Relaxed structures from a DFT study of the aqueous cleavage of the Si-Si bond of Si(OH)3-SiH3 (a cluster model of silicon) by H2F3⁻; 3 further explicit waters

They can include metastable forms and fragments. Learned potentials proposed many of the starting structures.

The reactants' complex (3 F, 14 H, 6 O and 2 Si atoms, charge -1, singlet), relaxed in B3LYP-D4 in a continuum of water:
25
pbc="F F F"
O -1.439 0.595 -0.522
Si -1.254 -0.708 0.491
O -0.883 -0.128 1.975
O -0.058 -1.68 -0.078
Si -3.253 -1.907 0.709
F -0.963 0.05 -3.129
F 3.291 -0.123 0.75
F 0.952 -1.046 -2.447
O 1.456 1.219 2.22
O 0.643 2.463 -0.176
O 2.444 0.776 -1.276
H -1.405 0.441 -1.494
H -0.024 0.352 2.109
H 0.357 -1.495 -0.958
H -3.717 -2.366 -0.628
H -4.322 -1.062 1.305
H -3.072 -3.105 1.572
H 2.923 0.256 -0.18
H -0.074 -0.456 -2.872
H 1.76 1.515 3.091
H 2.198 0.706 1.826
H 0.913 2.241 0.741
H -0.166 1.924 -0.314
H 1.913 0.087 -1.755
H 1.779 1.451 -0.96

The products' complex (3 F, 14 H, 6 O and 2 Si atoms, charge -1, singlet), relaxed in B3LYP-D4 in a continuum of water:
25
pbc="F F F"
O 1.008 -0.68 1.576
Si -0.605 -0.566 1.646
O -1.268 0.058 0.304
O -1.23 -1.983 2.13
Si -0.904 3.372 0.171
F -0.39 -0.861 -1.956
F -1.044 0.46 2.813
F 0.401 -3.009 -1.64
O -0.577 -4.105 0.638
O 2.476 1.077 0.242
O 1.486 0.992 -2.292
H -2.238 3.042 0.726
H -0.954 -0.276 -0.58
H 2.3 1.963 0.595
H -0.759 2.806 -1.191
H 0.163 2.849 1.056
H -0.773 4.85 0.088
H 0.043 -2.031 -1.791
H -1.013 -2.794 1.592
H -0.235 -3.748 -0.214
H -1.349 -4.638 0.395
H 2.127 1.099 -0.688
H 1.544 0.002 1.076
H 1.01 1.816 -2.48
H 0.778 0.306 -2.215

An intermediate (3 F, 14 H, 6 O and 2 Si atoms, charge -1, singlet), relaxed in B3LYP-D4 in a continuum of water:
25
pbc="F F F"
O -0.704 1.057 -1.151
Si 0.849 0.383 -1.262
O 2.151 1.197 -0.578
O 0.62 -0.425 0.325
Si 1.134 -1.61 -2.484
F 2.461 -1.678 1.267
F 1.102 1.24 -2.794
F -1.796 -0.648 3.2
O -1.607 -1.964 0.781
O -1.456 2.728 0.895
O -0.187 0.96 2.488
H -0.948 1.54 -1.956
H 2.6 1.778 -1.208
H -1.237 2.141 0.13
H 0.938 -2.865 -1.702
H 2.507 -1.685 -3.067
H 0.191 -1.678 -3.639
H 1.689 -1.15 0.863
H -1.088 0.084 2.913
H -2.359 -1.729 0.217
H -1.809 -1.56 1.652
H -2.421 2.697 0.972
H -0.69 1.697 2.047
H -0.178 -1.006 0.379
H 0.237 0.495 1.714
